Relaxed structures from a DFT study of P on C's site next to P on Si's site in SiC (P63mc)

They can include metastable forms and reference structures, such as a clean host or a free molecule. Learned potentials proposed many of the starting structures, and made any amorphous part.

A periodic cell (C79P2Si79, charge +2), relaxed in HSE06:
160
Lattice="-6.1455 10.6444 0 7.6819 -2.6611 -10.0561 -12.2911 -5.3222 0" pbc="T T T"
Si -3.082 -5.318 -10.05
Si 7.638 -2.67 -10.055
Si -1.547 -2.628 -10.052
Si 1.556 -2.615 -10.053
Si 0.013 -0.001 -10.054
Si -0.005 5.317 -10.051
Si 3.038 5.282 -10.054
Si 0.007 -5.065 -9.957
Si -6.16 -0.005 -10.042
Si -3.033 -0.022 -10.04
Si -7.904 2.527 -9.957
P -4.428 2.56 -9.976
Si -1.487 2.639 -10.04
Si -3.075 5.339 -10.038
C -6.144 -5.323 -8.175
C -3.072 -5.32 -8.173
C -7.68 -2.656 -8.176
C -4.607 -2.66 -8.174
C -1.537 -2.657 -8.167
C 1.537 -2.655 -8.169
C 4.605 -2.663 -8.173
C -9.228 -0.004 -8.17
C -6.143 0 -8.172
C -3.067 -0.004 -8.164
C 0 0.001 -8.171
C 3.074 0.004 -8.175
C -4.577 2.646 -8.193
C -10.763 2.656 -8.171
C -1.527 2.658 -8.163
C 1.536 2.66 -8.173
C -3.071 5.325 -8.167
C -0.003 5.321 -8.168
C -7.709 2.647 -8.124
C -6.146 5.351 -8.124
Si -4.61 -6.213 -7.552
Si -6.145 -3.547 -7.554
Si 4.608 -0.888 -7.553
Si 3.073 1.777 -7.551
Si -3.075 -3.545 -7.538
Si 0 -3.514 -7.503
Si -7.69 -0.886 -7.548
Si -4.607 -0.894 -7.536
Si -1.529 -0.888 -7.531
Si 1.536 -0.881 -7.547
Si -9.252 1.756 -7.505
Si -6.16 1.755 -7.537
Si -3.031 1.751 -7.511
Si 0.012 1.77 -7.533
Si -7.697 4.444 -7.528
Si -1.53 4.435 -7.532
Si 1.53 4.429 -7.536
Si -4.598 4.459 -7.534
Si -3.072 7.107 -7.534
Si -0.009 7.095 -7.537
C -7.684 -6.211 -5.663
C -9.22 -3.544 -5.661
C -6.145 -3.545 -5.663
C -7.683 -0.869 -5.666
C 1.523 -0.891 -5.664
C -6.138 1.782 -5.659
C -10.743 4.427 -5.667
C -4.608 4.43 -5.657
C -3.074 -3.548 -5.647
C -10.757 -0.888 -5.647
C -4.611 -0.888 -5.648
C -1.54 -0.887 -5.645
C -12.295 1.775 -5.646
C -9.228 1.771 -5.631
C -3.072 1.773 -5.641
C 0 1.773 -5.646
C -7.683 4.436 -5.647
C -1.537 4.435 -5.647
C -6.148 7.104 -5.631
C -3.075 7.098 -5.645
Si -6.129 -5.332 -5.086
Si -7.683 -2.639 -5.076
Si 3.054 -0.007 -5.075
Si -4.61 -2.664 -5.031
Si -1.541 -2.658 -5.019
Si -9.223 -0.001 -5.025
Si -6.144 0.004 -5.034
Si -3.074 -0.005 -5.022
Si -0.004 -0.001 -5.028
Si -10.76 2.661 -5.026
Si -7.683 2.662 -5.028
Si -4.605 2.663 -5.022
Si -1.531 2.663 -5.021
Si 1.536 2.661 -5.029
Si -9.218 5.323 -5.031
Si -6.146 5.324 -5.027
Si -3.069 5.324 -5.027
Si -0.001 5.322 -5.026
Si -4.61 7.987 -5.023
Si -1.537 7.986 -5.029
C -9.243 -5.336 -3.188
C -7.682 -2.632 -3.189
C -12.267 5.309 -3.198
C -10.753 -2.663 -3.137
C -4.614 -2.667 -3.131
C -12.291 0 -3.141
C -9.218 0.002 -3.141
C -6.146 0.007 -3.149
C -3.077 -0.004 -3.14
C -0.005 -0.004 -3.143
C -13.825 2.668 -3.129
C -10.755 2.664 -3.135
C -7.679 2.661 -3.145
C -4.607 2.664 -3.144
C -1.536 2.66 -3.14
C -9.219 5.319 -3.138
C -6.146 5.32 -3.145
C -3.072 5.325 -3.143
C -7.687 7.981 -3.138
C -4.613 7.982 -3.141
Si -7.68 -4.436 -2.794
Si -10.767 -4.438 -2.526
Si -12.293 -1.774 -2.513
Si -9.222 -1.766 -2.525
Si -6.143 -1.761 -2.527
Si -3.073 -1.776 -2.512
Si -13.826 0.886 -2.516
Si -10.756 0.886 -2.518
Si -7.681 0.89 -2.516
Si -4.607 0.892 -2.516
Si -1.541 0.885 -2.515
Si -15.374 3.541 -2.523
Si -9.211 3.544 -2.515
Si -6.143 3.548 -2.515
Si -12.284 3.553 -2.537
Si -3.069 3.55 -2.514
Si -10.752 6.2 -2.538
Si -7.678 6.208 -2.516
Si -4.611 6.205 -2.517
Si -6.151 8.868 -2.514
C -10.796 -4.438 -0.625
C -12.29 -1.774 -0.623
C -9.236 -1.741 -0.625
C -6.121 -1.727 -0.625
C -13.818 0.901 -0.624
C -10.763 0.896 -0.626
C -7.681 0.891 -0.623
C -4.6 0.905 -0.626
C -1.554 0.885 -0.625
C -15.394 3.504 -0.622
C -9.208 3.543 -0.621
C -6.143 3.545 -0.625
C -12.258 3.576 -0.597
C -3.065 3.558 -0.625
P -13.82 6.203 -0.62
C -10.756 6.17 -0.596
C -7.678 6.208 -0.624
C -4.616 6.191 -0.626
C -9.227 8.856 -0.621
C -6.155 8.864 -0.623
Si -15.362 0.003 -0.003
Si -12.293 -0.001 0.001
Si -3.083 -0.002 0
Si -4.6 2.674 -0.003
Si -1.54 2.661 -0.003
Si -6.145 5.311 0

A periodic cell (C79P2Si79), relaxed in HSE06:
160
Lattice="-6.1455 10.6444 0 7.6819 -2.6611 -10.0561 -12.2911 -5.3222 0" pbc="T T T"
Si -1.549 -2.63 -10.054
Si 1.547 -2.627 -10.055
Si -6.158 0.009 -10.055
Si -3.087 5.326 -10.051
Si -0.012 5.303 -10.054
Si -0.005 -5.135 -9.988
Si -3.037 0.031 -10.02
Si -7.849 2.573 -9.989
Si -1.533 2.617 -10.02
P -4.042 2.334 -9.813
C -6.146 -5.324 -8.176
C -3.074 -5.319 -8.175
C -7.677 -2.656 -8.176
C -4.61 -2.661 -8.174
C -1.533 -2.659 -8.166
C 1.537 -2.654 -8.168
C 4.601 -2.665 -8.173
C -9.23 -0.004 -8.17
C -6.144 0.006 -8.176
C 0.002 0 -8.169
C 3.076 0.003 -8.174
C -10.769 2.657 -8.172
C 1.546 2.657 -8.17
C -3.076 5.318 -8.17
C -0.003 5.323 -8.167
C -3.061 -0.038 -8.14
C -7.722 2.649 -8.133
C -4.603 2.66 -8.124
C -1.495 2.671 -8.138
C -6.152 5.358 -8.131
Si -4.609 -6.212 -7.553
Si -6.143 -3.547 -7.554
Si -7.686 -0.88 -7.551
Si 4.607 -0.89 -7.552
Si -3.033 1.752 -7.57
Si -3.073 -3.543 -7.542
Si -0.003 -3.523 -7.513
Si -4.603 -0.893 -7.536
Si -1.532 -0.896 -7.526
Si 1.536 -0.883 -7.546
Si -9.25 1.762 -7.517
Si -6.161 1.773 -7.543
Si 0.017 1.774 -7.527
Si 3.078 1.777 -7.549
Si -7.692 4.441 -7.537
Si -4.615 4.45 -7.538
Si -1.529 4.432 -7.531
Si 1.529 4.428 -7.538
Si -3.079 7.097 -7.54
Si -0.011 7.094 -7.54
C -7.683 -6.211 -5.663
C -9.217 -3.546 -5.659
C -6.145 -3.546 -5.664
C -3.074 -3.548 -5.65
C -7.684 -0.873 -5.665
C 1.529 -0.892 -5.66
C -6.142 1.778 -5.657
C -3.059 1.767 -5.65
C -10.745 4.429 -5.669
C -7.683 4.436 -5.65
C -4.609 4.433 -5.651
C -3.078 7.095 -5.65
C -10.759 -0.889 -5.646
C -4.614 -0.885 -5.648
C -1.533 -0.891 -5.638
C -12.296 1.774 -5.649
C -9.229 1.771 -5.637
C 0.008 1.769 -5.638
C -1.538 4.437 -5.642
C -6.148 7.102 -5.633
Si -6.132 -5.33 -5.07
Si -7.68 -2.643 -5.062
Si 3.06 -0.006 -5.06
Si -10.752 -2.663 -5.025
Si -4.61 -2.659 -5.033
Si -1.54 -2.661 -5.017
Si -9.223 0 -5.025
Si -6.145 0.005 -5.033
Si -3.071 0.002 -5.028
Si -0.001 -0.003 -5.023
Si -10.76 2.661 -5.025
Si -7.681 2.66 -5.033
Si -4.595 2.655 -5.036
Si -1.535 2.656 -5.027
Si -9.218 5.322 -5.03
Si -6.146 5.321 -5.026
Si -3.073 5.322 -5.026
Si -0.002 5.322 -5.023
Si -4.612 7.984 -5.025
Si -1.541 7.983 -5.033
C -9.241 -5.334 -3.181
C -7.681 -2.634 -3.183
C -7.677 2.658 -3.154
C -12.275 5.313 -3.197
C -10.751 -2.662 -3.136
C -4.613 -2.663 -3.144
C -12.289 0.003 -3.138
C -9.219 0.003 -3.142
C -6.146 0.005 -3.147
C -3.076 -0.006 -3.14
C -0.004 -0.005 -3.138
C -13.831 2.665 -3.144
C -10.757 2.666 -3.142
C -4.605 2.661 -3.147
C -1.533 2.66 -3.139
C -9.221 5.319 -3.144
C -6.148 5.319 -3.143
C -3.073 5.324 -3.141
C -7.688 7.977 -3.135
C -4.615 7.981 -3.141
Si -7.685 -4.432 -2.703
Si -10.762 -4.438 -2.516
Si -12.29 -1.772 -2.51
Si -9.218 -1.767 -2.516
Si -6.145 -1.765 -2.52
Si -3.076 -1.779 -2.511
Si -13.826 0.89 -2.514
Si -10.753 0.893 -2.502
Si -7.681 0.89 -2.515
Si -4.607 0.89 -2.517
Si -1.542 0.885 -2.514
Si -15.374 3.544 -2.518
Si -9.209 3.543 -2.516
Si -6.142 3.545 -2.517
Si -3.069 3.549 -2.516
Si -12.293 3.555 -2.529
Si -10.76 6.205 -2.529
Si -7.683 6.202 -2.501
Si -4.612 6.204 -2.513
Si -6.154 8.865 -2.51
C -10.807 -4.437 -0.622
C -12.292 -1.769 -0.621
C -9.24 -1.735 -0.623
C -6.132 -1.726 -0.623
C -13.821 0.9 -0.624
C -10.75 0.904 -0.616
C -7.679 0.889 -0.623
C -4.603 0.902 -0.625
C -1.558 0.885 -0.623
C -15.405 3.513 -0.622
C -12.283 3.519 -0.635
C -9.181 3.528 -0.641
C -6.136 3.543 -0.625
C -3.065 3.556 -0.625
P -13.691 6.132 -0.556
C -10.719 6.217 -0.633
C -7.676 6.194 -0.614
C -4.613 6.193 -0.623
C -9.229 8.858 -0.621
C -6.163 8.862 -0.62
Si -10.761 -2.656 0
Si -15.358 0.005 -0.004
Si -12.282 0.013 -0.002
Si -3.085 -0.006 -0.002
Si -0.041 -0.009 0
Si -7.668 2.658 -0.003
Si -4.6 2.671 -0.004
Si -1.537 2.663 -0.005
Si -6.147 5.312 0
Si -4.641 7.954 0.001

A periodic cell (C79P2Si79, charge +2), relaxed in DD-r2SCAN (15.1% exact exchange):
160
Lattice="-6.1389 10.6328 0 7.6736 -2.6582 -10.0475 -12.2777 -5.3164 0" pbc="T T T"
Si -3.078 -5.312 -10.04
Si -4.605 -2.66 -10.045
Si 4.595 -2.66 -10.046
Si 7.63 -2.667 -10.045
Si -1.545 -2.626 -10.042
Si 1.554 -2.613 -10.043
Si -6.153 -0.006 -10.031
Si -3.029 -0.023 -10.03
Si 0.014 -0.001 -10.044
P -4.423 2.557 -9.966
Si -1.485 2.636 -10.03
Si 1.536 2.647 -10.046
Si -3.071 5.334 -10.027
Si -0.005 5.311 -10.041
Si 3.035 5.277 -10.044
Si 0.008 -5.063 -9.949
Si -7.893 2.525 -9.948
C -6.137 -5.317 -8.168
C -3.068 -5.315 -8.165
C -7.671 -2.654 -8.169
C -4.601 -2.657 -8.166
C -1.535 -2.654 -8.159
C 1.536 -2.652 -8.161
C 4.601 -2.66 -8.166
C -9.218 -0.004 -8.162
C -6.137 0 -8.164
C -3.063 -0.004 -8.156
C 0.001 0.001 -8.163
C 3.071 0.003 -8.168
C -4.572 2.642 -8.184
C -10.751 2.653 -8.163
C -1.525 2.655 -8.155
C 1.535 2.657 -8.165
C -3.067 5.319 -8.159
C -0.003 5.314 -8.16
C -7.701 2.644 -8.117
C -6.138 5.345 -8.118
Si -4.605 -6.207 -7.544
Si -6.137 -3.543 -7.546
Si -3.071 -3.542 -7.53
Si 0.001 -3.511 -7.495
Si -7.682 -0.886 -7.54
Si -4.601 -0.894 -7.528
Si -1.527 -0.888 -7.523
Si 1.535 -0.88 -7.539
Si 4.603 -0.887 -7.546
Si -3.026 1.749 -7.503
Si -9.242 1.754 -7.498
Si -6.153 1.752 -7.529
Si 0.013 1.768 -7.525
Si 3.07 1.774 -7.544
Si -7.688 4.439 -7.52
Si -1.528 4.43 -7.525
Si 1.528 4.423 -7.528
Si -4.592 4.455 -7.526
Si -3.068 7.099 -7.527
Si -0.009 7.087 -7.53
C -7.675 -6.204 -5.657
C -9.21 -3.541 -5.656
C -6.138 -3.542 -5.658
C -7.674 -0.869 -5.66
C 1.523 -0.89 -5.657
C -6.131 1.779 -5.653
C -10.731 4.423 -5.661
C -4.603 4.425 -5.651
C -3.07 -3.545 -5.642
C -10.745 -0.888 -5.641
C -4.605 -0.888 -5.642
C -1.538 -0.886 -5.639
C -12.281 1.772 -5.64
C -9.217 1.769 -5.626
C -3.068 1.771 -5.636
C 0.001 1.771 -5.64
C -7.674 4.431 -5.641
C -1.535 4.43 -5.641
C -6.141 7.096 -5.625
C -3.071 7.09 -5.639
Si -6.122 -5.326 -5.08
Si -7.674 -2.637 -5.07
Si 3.052 -0.008 -5.069
Si -4.605 -2.661 -5.026
Si -1.539 -2.655 -5.014
Si -9.213 -0.002 -5.02
Si -6.137 0.003 -5.028
Si -3.07 -0.005 -5.016
Si -0.003 -0.001 -5.023
Si -10.748 2.658 -5.021
Si -7.675 2.659 -5.022
Si -4.6 2.66 -5.017
Si -1.529 2.66 -5.016
Si 1.535 2.658 -5.024
Si -9.208 5.317 -5.026
Si -6.139 5.318 -5.021
Si -3.065 5.318 -5.021
Si 0 5.316 -5.02
Si -4.605 7.978 -5.018
Si -1.535 7.977 -5.025
C -9.231 -5.33 -3.184
C -7.673 -2.631 -3.185
C -12.254 5.303 -3.195
C -10.741 -2.66 -3.134
C -4.608 -2.665 -3.128
C -12.277 0 -3.137
C -9.208 0.002 -3.138
C -6.139 0.006 -3.145
C -3.073 -0.004 -3.136
C -0.004 -0.004 -3.14
C -13.81 2.665 -3.126
C -10.743 2.661 -3.132
C -7.67 2.658 -3.142
C -4.602 2.661 -3.141
C -1.534 2.656 -3.137
C -9.208 5.313 -3.135
C -6.139 5.314 -3.141
C -3.069 5.318 -3.14
C -7.678 7.972 -3.134
C -4.608 7.973 -3.137
Si -7.671 -4.431 -2.788
Si -10.755 -4.433 -2.523
Si -12.279 -1.773 -2.51
Si -9.212 -1.765 -2.522
Si -6.136 -1.759 -2.524
Si -3.069 -1.774 -2.508
Si -13.81 0.885 -2.512
Si -10.744 0.885 -2.515
Si -7.672 0.889 -2.513
Si -4.601 0.891 -2.513
Si -1.539 0.884 -2.512
Si -15.357 3.536 -2.52
Si -12.27 3.549 -2.535
Si -9.2 3.54 -2.512
Si -6.135 3.543 -2.511
Si -3.066 3.546 -2.511
Si -10.74 6.193 -2.536
Si -7.669 6.201 -2.513
Si -4.605 6.198 -2.513
Si -6.144 8.858 -2.511
C -10.783 -4.434 -0.623
C -12.277 -1.772 -0.621
C -9.225 -1.739 -0.623
C -6.114 -1.726 -0.622
C -13.803 0.899 -0.623
C -10.751 0.895 -0.624
C -7.672 0.89 -0.621
C -4.595 0.904 -0.625
C -1.552 0.883 -0.623
C -15.377 3.5 -0.62
C -9.197 3.539 -0.62
C -6.136 3.541 -0.623
C -12.244 3.571 -0.595
C -3.061 3.553 -0.624
P -13.803 6.196 -0.618
C -10.743 6.163 -0.594
C -7.67 6.201 -0.623
C -4.611 6.185 -0.624
C -9.216 8.847 -0.62
C -6.149 8.854 -0.621
Si -15.345 0.003 -0.002
Si -4.595 2.67 -0.002
Si -1.537 2.658 -0.002

A periodic cell (C79P2Si79), relaxed in DD-r2SCAN (15.1% exact exchange):
160
Lattice="-6.1389 10.6328 0 7.6736 -2.6582 -10.0475 -12.2777 -5.3164 0" pbc="T T T"
Si -3.075 -5.31 -10.046
Si -0.004 -5.129 -9.978
Si -1.548 -2.626 -10.044
Si 1.546 -2.623 -10.045
Si -6.151 0.008 -10.045
Si -3.034 0.037 -10.008
Si -7.839 2.57 -9.979
Si -1.536 2.612 -10.008
Si -3.082 5.322 -10.041
Si -0.012 5.297 -10.044
Si 3.038 5.287 -10.045
P -4.042 2.335 -9.805
C -6.139 -5.318 -8.168
C -3.071 -5.313 -8.167
C -7.669 -2.653 -8.168
C -4.604 -2.658 -8.166
C -1.531 -2.656 -8.157
C 1.535 -2.651 -8.16
C 4.597 -2.662 -8.166
C -9.22 -0.004 -8.162
C -6.136 0.007 -8.168
C 0.002 0.001 -8.161
C 3.073 0.003 -8.167
C -10.757 2.654 -8.163
C 1.544 2.655 -8.162
C -3.073 5.312 -8.162
C -0.003 5.318 -8.159
C -3.057 -0.039 -8.132
C -7.713 2.646 -8.125
C -4.599 2.658 -8.114
C -1.492 2.669 -8.129
C -6.145 5.353 -8.124
Si -3.03 1.751 -7.568
Si -4.604 -6.205 -7.545
Si -6.136 -3.542 -7.546
Si -3.069 -3.539 -7.535
Si -0.002 -3.519 -7.506
Si -7.677 -0.879 -7.543
Si -4.598 -0.891 -7.529
Si -1.53 -0.895 -7.518
Si 1.535 -0.882 -7.539
Si 4.603 -0.889 -7.544
Si -9.239 1.76 -7.509
Si -6.154 1.771 -7.534
Si 0.017 1.773 -7.52
Si 3.075 1.776 -7.542
Si -7.683 4.437 -7.529
Si -4.609 4.446 -7.529
Si -1.527 4.427 -7.523
Si 1.528 4.423 -7.53
Si -3.075 7.09 -7.533
Si -0.01 7.086 -7.533
C -7.675 -6.204 -5.657
C -9.206 -3.542 -5.653
C -6.138 -3.542 -5.659
C -7.675 -0.872 -5.659
C 1.528 -0.89 -5.654
C -6.135 1.776 -5.651
C -10.733 4.424 -5.663
C -3.07 -3.543 -5.644
C -10.746 -0.888 -5.64
C -4.608 -0.884 -5.642
C -1.531 -0.89 -5.632
C -12.282 1.773 -5.643
C -9.218 1.769 -5.632
C -3.056 1.766 -5.646
C 0.008 1.767 -5.632
C -7.674 4.431 -5.644
C -4.603 4.429 -5.645
C -1.536 4.432 -5.636
C -6.141 7.095 -5.628
C -3.074 7.088 -5.644
Si -6.124 -5.323 -5.064
Si -7.671 -2.64 -5.057
Si 3.057 -0.006 -5.055
Si -10.741 -2.66 -5.019
Si -4.605 -2.655 -5.028
Si -1.538 -2.658 -5.011
Si -12.279 0 -5.017
Si -9.213 0 -5.019
Si -6.138 0.005 -5.027
Si -3.067 0.003 -5.023
Si 0 -0.003 -5.017
Si -10.747 2.659 -5.02
Si -7.672 2.657 -5.027
Si -4.589 2.653 -5.031
Si -1.534 2.653 -5.022
Si -9.207 5.317 -5.024
Si -6.139 5.316 -5.02
Si -3.069 5.317 -5.02
Si -4.606 7.976 -5.019
Si -1.539 7.975 -5.027
C -9.23 -5.328 -3.178
C -7.672 -2.632 -3.18
C -12.261 5.308 -3.193
C -10.739 -2.659 -3.132
C -4.608 -2.66 -3.141
C -12.275 0.003 -3.134
C -9.208 0.004 -3.138
C -6.139 0.005 -3.144
C -3.072 -0.005 -3.137
C -0.003 -0.005 -3.135
C -13.816 2.662 -3.141
C -10.744 2.663 -3.138
C -7.668 2.656 -3.15
C -4.6 2.659 -3.144
C -1.531 2.658 -3.136
C -9.21 5.314 -3.141
C -6.141 5.313 -3.139
C -3.069 5.319 -3.137
C -7.68 7.969 -3.131
C -4.61 7.973 -3.138
Si -7.676 -4.427 -2.699
Si -10.75 -4.433 -2.513
Si -12.277 -1.77 -2.507
Si -9.208 -1.765 -2.512
Si -6.137 -1.762 -2.517
Si -3.072 -1.776 -2.508
Si -13.811 0.889 -2.511
Si -10.741 0.893 -2.498
Si -7.672 0.889 -2.512
Si -4.601 0.89 -2.513
Si -1.539 0.884 -2.511
Si -15.357 3.54 -2.515
Si -9.198 3.539 -2.513
Si -6.135 3.541 -2.513
Si -3.066 3.545 -2.512
Si -12.279 3.551 -2.526
Si -10.747 6.199 -2.526
Si -7.675 6.195 -2.497
Si -4.607 6.198 -2.509
Si -6.147 8.856 -2.507
C -10.794 -4.432 -0.62
C -12.278 -1.766 -0.62
C -9.228 -1.732 -0.621
C -6.125 -1.723 -0.621
C -13.806 0.899 -0.622
C -10.738 0.905 -0.614
C -7.67 0.889 -0.621
C -4.597 0.901 -0.623
C -1.555 0.885 -0.622
C -15.388 3.509 -0.62
C -12.271 3.514 -0.635
C -9.17 3.525 -0.64
C -6.129 3.54 -0.623
C -3.061 3.552 -0.623
P -13.681 6.128 -0.558
C -10.707 6.212 -0.632
C -7.669 6.187 -0.612
C -4.608 6.187 -0.621
C -9.219 8.85 -0.619
C -6.156 8.853 -0.619
Si -15.342 0.005 -0.003
Si -12.268 0.014 -0.001
Si -3.081 -0.005 -0.001
Si -0.04 -0.008 0.001
Si -7.659 2.656 -0.002
Si -4.595 2.668 -0.002
Si -1.535 2.66 -0.003
Si -6.141 5.307 0.001

A periodic cell (C79P2Si79, charge +2), relaxed in r2SCAN:
160
Lattice="-6.1557 10.662 0 7.6947 -2.6655 -10.0772 -12.3115 -5.331 0" pbc="T T T"
Si -3.087 -5.326 -10.07
Si -4.618 -2.667 -10.075
Si 4.607 -2.667 -10.076
Si 7.651 -2.675 -10.074
Si -1.549 -2.633 -10.071
Si 1.558 -2.62 -10.073
Si -6.17 -0.007 -10.061
Si -3.037 -0.023 -10.06
Si 0.014 -0.001 -10.073
Si -1.489 2.643 -10.059
Si 1.54 2.654 -10.076
Si -3.079 5.349 -10.057
Si -0.005 5.326 -10.07
Si 3.043 5.291 -10.073
Si 0.008 -5.077 -9.978
Si -7.914 2.532 -9.978
P -4.435 2.564 -9.995
C -6.154 -5.332 -8.192
C -3.077 -5.33 -8.189
C -7.692 -2.661 -8.193
C -4.614 -2.664 -8.19
C -1.539 -2.661 -8.183
C 1.54 -2.659 -8.185
C 4.614 -2.667 -8.19
C -9.244 -0.004 -8.186
C -6.154 -0.001 -8.188
C -3.071 -0.005 -8.18
C 0.001 0.001 -8.187
C 3.08 0.004 -8.192
C -4.585 2.65 -8.207
C -10.781 2.66 -8.187
C -1.529 2.662 -8.18
C 1.539 2.664 -8.189
C -3.075 5.334 -8.183
C -0.003 5.329 -8.184
C -7.722 2.651 -8.141
C -6.155 5.36 -8.142
Si -4.618 -6.224 -7.566
Si -6.154 -3.553 -7.569
Si -3.079 -3.551 -7.553
Si -7.703 -0.889 -7.562
Si -4.614 -0.896 -7.551
Si 1.54 -0.883 -7.561
Si 4.616 -0.889 -7.569
Si -6.17 1.757 -7.551
Si 3.079 1.779 -7.566
Si 1.532 4.435 -7.551
Si -0.009 7.106 -7.552
Si 0.001 -3.52 -7.518
Si -1.531 -0.89 -7.545
Si -9.267 1.759 -7.52
Si -3.034 1.754 -7.525
Si 0.013 1.772 -7.547
Si -1.532 4.442 -7.547
Si -7.709 4.451 -7.542
Si -4.605 4.468 -7.548
Si -3.077 7.119 -7.549
C -7.696 -6.221 -5.674
C -9.235 -3.551 -5.673
C -6.155 -3.552 -5.675
C -3.079 -3.554 -5.658
C -10.775 -0.89 -5.657
C -7.696 -0.872 -5.676
C -4.618 -0.89 -5.659
C -1.542 -0.889 -5.656
C 1.527 -0.893 -5.674
C -12.315 1.777 -5.657
C -6.148 1.784 -5.67
C -3.076 1.776 -5.653
C 0.001 1.776 -5.656
C -10.761 4.435 -5.678
C -7.695 4.443 -5.658
C -4.616 4.437 -5.668
C -1.539 4.442 -5.658
C -3.08 7.11 -5.656
C -9.242 1.774 -5.642
C -6.158 7.116 -5.642
Si -6.139 -5.34 -5.095
Si -7.695 -2.644 -5.084
Si 3.06 -0.008 -5.084
Si -4.618 -2.668 -5.041
Si -1.543 -2.663 -5.028
Si -12.312 -0.001 -5.035
Si -9.238 -0.002 -5.034
Si -6.153 0.003 -5.043
Si -3.078 -0.005 -5.031
Si -0.003 -0.001 -5.037
Si -10.778 2.665 -5.036
Si -7.696 2.667 -5.037
Si -4.613 2.667 -5.032
Si -1.533 2.667 -5.03
Si 1.539 2.665 -5.038
Si -9.233 5.332 -5.04
Si -6.156 5.332 -5.035
Si -3.073 5.332 -5.036
Si -4.617 8 -5.033
Si -1.539 7.999 -5.039
C -9.257 -5.345 -3.194
C -7.694 -2.638 -3.195
C -6.155 0.006 -3.154
C -7.692 2.665 -3.151
C -4.614 2.668 -3.15
C -12.287 5.318 -3.205
C -6.156 5.329 -3.151
C -10.771 -2.668 -3.143
C -4.621 -2.672 -3.138
C -12.311 0 -3.146
C -9.233 0.002 -3.147
C -3.081 -0.004 -3.146
C -0.004 -0.004 -3.149
C -13.847 2.672 -3.136
C -10.772 2.668 -3.142
C -1.538 2.664 -3.146
C -9.233 5.328 -3.145
C -3.077 5.333 -3.149
C -7.699 7.994 -3.144
C -4.621 7.995 -3.147
Si -7.692 -4.444 -2.795
Si -10.784 -4.446 -2.53
Si -12.313 -1.778 -2.517
Si -9.237 -1.77 -2.53
Si -6.153 -1.764 -2.531
Si -3.077 -1.779 -2.516
Si -13.848 0.887 -2.52
Si -10.774 0.887 -2.522
Si -7.693 0.891 -2.52
Si -4.614 0.893 -2.52
Si -1.543 0.886 -2.52
Si -15.399 3.546 -2.528
Si -9.226 3.55 -2.52
Si -12.303 3.558 -2.542
Si -6.152 3.553 -2.519
Si -3.074 3.556 -2.519
Si -10.77 6.21 -2.544
Si -7.69 6.219 -2.521
Si -4.618 6.215 -2.521
Si -6.161 8.882 -2.518
C -10.813 -4.446 -0.625
C -12.31 -1.777 -0.623
C -9.25 -1.744 -0.625
C -6.131 -1.73 -0.625
C -13.84 0.902 -0.625
C -10.78 0.897 -0.626
C -7.693 0.893 -0.623
C -4.607 0.906 -0.626
C -1.556 0.886 -0.625
C -15.419 3.51 -0.622
C -9.222 3.549 -0.622
C -12.278 3.579 -0.598
C -6.152 3.551 -0.625
C -3.069 3.563 -0.626
P -13.842 6.213 -0.621
C -10.771 6.181 -0.597
C -7.691 6.218 -0.625
C -4.624 6.202 -0.626
C -9.241 8.871 -0.622
C -6.166 8.878 -0.623
Si -15.387 0.003 -0.001
Si -4.607 2.678 -0.002
Si -1.542 2.665 -0.002
